Relaxed crystal structures

NaBF4 (Cmcm), relaxed in rev-vdW-DF2:
{"group": "Cmcm", "cell": {"a": 6.832, "b": 6.17, "c": 6.837}, "sites": [["Na", "4c", 0, 0.6501, 0.25], ["B", "4c", 0, 0.1529, 0.25], ["F", "8f", 0, 0.2877, 0.0827], ["F", "8g", 0.1678, 0.0195, 0.25]]}

SrB2O3F2 (P31m), relaxed in rev-vdW-DF2:
{"group": "P31m", "cell": {"a": 4.468, "c": 4.578}, "sites": [["Sr", "1a", 0, 0, 0.603], ["B", "2b", "1/3", "2/3", 0.1045], ["F", "2b", "1/3", "2/3", 0.4445], ["O", "3c", 0.3816, 0, 0.0202]]}

PbB2O3F2 (P31m), relaxed in rev-vdW-DF2:
{"group": "P31m", "cell": {"a": 4.543, "c": 4.715}, "sites": [["Pb", "1a", 0, 0, 0.65], ["B", "2b", "1/3", "2/3", 0.093], ["F", "2b", "1/3", "2/3", 0.4062], ["O", "3c", 0.3978, 0, -0.0042]]}
